Relaxed structures from a DFT study of atomic Si adsorbed on Ni/Si-terminated NiSi(111) precovered with 7.8 O per nm²

They can include metastable forms and reference structures, such as a clean host or a free molecule. Learned potentials proposed many of the starting structures, and made any amorphous part.

A slab (Ni42O9Si49), relaxed in rev-vdW-DF2 with the first 51 atoms held:
100
Lattice="12.2077 0 0 -3.6401 9.4845 0 0 0 22.5" pbc="T T F"
Si 10.925 0.632 6
Si 5.643 3.794 6
Si 0.36 6.955 6
Ni 10.224 2.833 6.214
Ni 4.942 5.995 6.214
Ni -0.341 9.156 6.214
Si 5.426 0.475 6.349
Si 0.144 3.637 6.349
Si 7.069 6.798 6.349
Si 1.746 1.488 6.425
Si 8.671 4.65 6.425
Si 3.389 7.811 6.425
Ni 3.874 2.291 6.56
Ni -1.409 5.453 6.56
Ni 5.516 8.614 6.56
Si 8.455 1.331 6.774
Si 3.172 4.492 6.774
Si -2.11 7.654 6.774
Ni 6.365 2.25 7.511
Ni 1.083 5.412 7.511
Ni 8.008 8.573 7.511
Ni -0.119 1.743 7.78
Ni 6.806 4.905 7.78
Ni 1.523 8.066 7.78
Si 9.998 2.662 8.517
Si 4.716 5.824 8.517
Si -0.567 8.985 8.517
Ni 2.372 1.702 8.731
Ni 9.297 4.863 8.731
Ni 4.015 8.025 8.731
Si 6.102 0.357 8.942
Si 4.499 2.505 8.866
Si 0.82 3.518 8.942
Si -0.783 5.667 8.866
Si 7.745 6.68 8.942
Si 6.142 8.828 8.866
Ni 8.229 1.16 9.077
Ni 2.947 4.321 9.077
Ni -2.336 7.483 9.077
Si 0.603 0.2 9.291
Si 7.528 3.361 9.291
Si 2.246 6.522 9.291
Ni 10.721 1.119 10.028
Ni 5.438 4.28 10.028
Ni 0.156 7.441 10.028
Ni 4.236 0.612 10.297
Ni -1.046 3.773 10.297
Ni 5.879 6.934 10.297
Si 2.147 1.531 11.033
Si 9.072 4.692 11.033
Si 3.789 7.854 11.033
Ni 6.764 0.543 11.189
Ni 8.345 6.938 11.317
Si 8.852 1.358 11.403
Si 5.284 2.372 11.407
Si 3.546 4.526 11.368
Si 6.844 8.72 11.406
Ni 7.349 3.181 11.549
Ni 1.38 3.695 11.509
Si -0.129 5.458 11.491
Ni 2.019 6.314 11.53
Si -1.697 7.668 11.496
Ni 0.454 0.034 11.595
Si -0.387 2.228 11.81
Si 6.607 5.381 11.785
Si 1.381 8.626 11.91
Ni 2.906 0.017 12.472
Ni 9.745 3.072 12.577
Ni 3.45 2.504 12.656
Ni 4.412 6.309 12.67
Ni -2.063 5.742 12.789
Ni 4.98 8.835 12.824
Ni 0.08 7.095 13.012
Si 6.635 0.41 13.521
Ni 7.567 8.833 13.528
Si 8.201 6.361 13.649
Ni 5.804 2.566 13.765
Si 4.122 4.309 13.82
Si 2.279 6.381 13.784
Si 9.654 1.021 13.875
Ni -0.549 1.772 13.948
Si 1.212 3.567 13.856
Si 1.223 0.346 13.991
Ni 6.243 5.039 13.951
Si 4.28 0.943 14.143
Si 5.862 7.241 14.368
O 2.487 4.705 14.508
Ni 1.427 8.399 14.526
O 1.359 2.028 14.586
Si 8.728 3.226 14.688
O 7.133 3.594 14.836
O 0.028 4.237 14.803
Si -1.383 5.116 14.831
O 7.519 7.35 14.946
Si 3.709 7.983 14.889
Si -0.665 7.778 15.076
O 8.867 1.641 15.226
O -1.928 8.854 15.251
O 9.691 4.183 15.619
O -1.119 6.403 15.865

A slab (Ni42O9Si49), relaxed in rev-vdW-DF2 with the first 51 atoms held:
100
Lattice="12.2077 0 0 -3.6401 9.4845 0 0 0 22.5" pbc="T T F"
Si 10.925 0.632 6
Si 5.643 3.794 6
Si 0.36 6.955 6
Ni 10.224 2.833 6.214
Ni 4.942 5.995 6.214
Ni -0.341 9.156 6.214
Si 5.426 0.475 6.349
Si 0.144 3.637 6.349
Si 7.069 6.798 6.349
Si 1.746 1.488 6.425
Si 8.671 4.65 6.425
Si 3.389 7.811 6.425
Ni 3.874 2.291 6.56
Ni -1.409 5.453 6.56
Ni 5.516 8.614 6.56
Si 8.455 1.331 6.774
Si 3.172 4.492 6.774
Si -2.11 7.654 6.774
Ni 6.365 2.25 7.511
Ni 1.083 5.412 7.511
Ni 8.008 8.573 7.511
Ni -0.119 1.743 7.78
Ni 6.806 4.905 7.78
Ni 1.523 8.066 7.78
Si 9.998 2.662 8.517
Si 4.716 5.824 8.517
Si -0.567 8.985 8.517
Ni 2.372 1.702 8.731
Ni 9.297 4.863 8.731
Ni 4.015 8.025 8.731
Si 6.102 0.357 8.942
Si 4.499 2.505 8.866
Si 0.82 3.518 8.942
Si -0.783 5.667 8.866
Si 7.745 6.68 8.942
Si 6.142 8.828 8.866
Ni 8.229 1.16 9.077
Ni 2.947 4.321 9.077
Ni -2.336 7.483 9.077
Si 0.603 0.2 9.291
Si 7.528 3.361 9.291
Si 2.246 6.522 9.291
Ni 10.721 1.119 10.028
Ni 5.438 4.28 10.028
Ni 0.156 7.441 10.028
Ni 4.236 0.612 10.297
Ni -1.046 3.773 10.297
Ni 5.879 6.934 10.297
Si 2.147 1.531 11.033
Si 9.072 4.692 11.033
Si 3.789 7.854 11.033
Ni 6.747 0.54 11.166
Ni 8.292 6.851 11.295
Si 8.869 1.332 11.427
Si 5.229 2.372 11.412
Si 3.544 4.545 11.4
Ni 0.453 0.007 11.544
Ni 7.318 3.098 11.491
Ni 1.372 3.673 11.524
Si -0.162 5.449 11.509
Ni 2.009 6.309 11.525
Si -1.719 7.685 11.466
Si 6.842 8.694 11.457
Si -0.421 2.181 11.863
Si 6.248 5.387 11.877
Si 1.377 8.641 11.9
Ni 2.881 0.041 12.495
Ni 9.744 3.089 12.53
Ni 3.422 2.594 12.737
Ni -2.085 5.87 12.844
Ni 4.348 6.337 12.758
Ni 4.971 8.93 12.798
Ni 0.065 7.122 12.98
Ni 7.988 4.896 13.062
Si 6.674 0.522 13.492
Ni 7.626 9.181 13.564
Ni 5.779 2.645 13.707
Si 2.176 6.377 13.779
Si 1.257 3.496 13.853
Si 8.131 7.017 13.859
Si 1.197 0.332 14.073
Si 4.29 0.989 14.13
Si 9.477 1.075 14.144
Ni -0.734 2.015 14.078
Si 4.131 4.381 14.056
O 2.376 4.723 14.531
Ni 1.465 8.444 14.472
Si 8.726 3.225 14.615
O 7.169 3.728 14.597
O 1.3 1.972 14.652
O -0.072 4.061 14.718
Si 3.748 7.996 14.7
Si -1.406 5.071 14.828
Si 5.41 6.45 14.832
O 6.993 6.743 15.113
Si -0.618 7.747 15.067
O -1.849 8.843 15.315
O 4.846 5.015 15.454
O 9.695 4.105 15.638
O -1.03 6.341 15.851

A slab (Ni42O9Si48), relaxed in rev-vdW-DF2 with the first 51 atoms held:
99
Lattice="12.2077 0 0 -3.6401 9.4845 0 0 0 22.5" pbc="T T F"
Si 10.925 0.632 6
Si 5.643 3.794 6
Si 0.36 6.955 6
Ni 10.224 2.833 6.214
Ni 4.942 5.995 6.214
Ni -0.341 9.156 6.214
Si 5.426 0.475 6.349
Si 0.144 3.637 6.349
Si 7.069 6.798 6.349
Si 1.746 1.488 6.425
Si 8.671 4.65 6.425
Si 3.389 7.811 6.425
Ni 3.874 2.291 6.56
Ni -1.409 5.453 6.56
Ni 5.516 8.614 6.56
Si 8.455 1.331 6.774
Si 3.172 4.492 6.774
Si -2.11 7.654 6.774
Ni 6.365 2.25 7.511
Ni 1.083 5.412 7.511
Ni 8.008 8.573 7.511
Ni -0.119 1.743 7.78
Ni 6.806 4.905 7.78
Ni 1.523 8.066 7.78
Si 9.998 2.662 8.517
Si 4.716 5.824 8.517
Si -0.567 8.985 8.517
Ni 2.372 1.702 8.731
Ni 9.297 4.863 8.731
Ni 4.015 8.025 8.731
Si 6.102 0.357 8.942
Si 4.499 2.505 8.866
Si 0.82 3.518 8.942
Si -0.783 5.667 8.866
Si 7.745 6.68 8.942
Si 6.142 8.828 8.866
Ni 8.229 1.16 9.077
Ni 2.947 4.321 9.077
Ni -2.336 7.483 9.077
Si 0.603 0.2 9.291
Si 7.528 3.361 9.291
Si 2.246 6.522 9.291
Ni 10.721 1.119 10.028
Ni 5.438 4.28 10.028
Ni 0.156 7.441 10.028
Ni 4.236 0.612 10.297
Ni -1.046 3.773 10.297
Ni 5.879 6.934 10.297
Si 2.147 1.531 11.033
Si 9.072 4.692 11.033
Si 3.789 7.854 11.033
Ni 6.77 0.543 11.193
Si 3.534 4.519 11.343
Ni 8.339 6.934 11.287
Si 8.863 1.349 11.416
Si 5.293 2.348 11.426
Si 6.848 8.722 11.425
Ni 7.353 3.169 11.544
Ni 1.375 3.695 11.522
Si -0.123 5.451 11.485
Si -1.712 7.682 11.481
Ni 0.45 0.044 11.571
Ni 2.024 6.31 11.553
Si -0.402 2.225 11.822
Si 6.6 5.383 11.807
Si 1.385 8.62 11.899
Ni 2.898 0.035 12.488
Ni 3.442 2.52 12.648
Ni 9.727 3.087 12.582
Ni 4.445 6.293 12.603
Ni -2.085 5.747 12.772
Ni 5.008 8.854 12.832
Ni 0.017 7.104 12.956
Ni 7.622 8.951 13.543
Si 6.67 0.332 13.577
Si 8.171 6.368 13.601
Ni 5.829 2.584 13.747
Si 4.101 4.342 13.794
Si 2.407 6.551 13.815
Si 9.616 1.034 13.914
Si 1.246 3.626 13.867
Si 1.201 0.402 14.003
Ni -0.599 1.882 13.98
Ni 6.21 5.083 13.99
Si 4.295 1.013 14.126
Si 5.759 7.317 14.45
Ni 1.359 8.457 14.374
O 2.514 4.715 14.51
O 1.341 2.068 14.59
Si 8.722 3.265 14.696
O 7.124 3.627 14.832
O 0.022 4.264 14.786
Si -1.384 5.155 14.813
O 7.514 7.408 14.814
Si -0.677 7.822 15.046
O 8.864 1.693 15.263
O -1.921 8.913 15.258
O 9.689 4.232 15.613
O -1.122 6.448 15.838
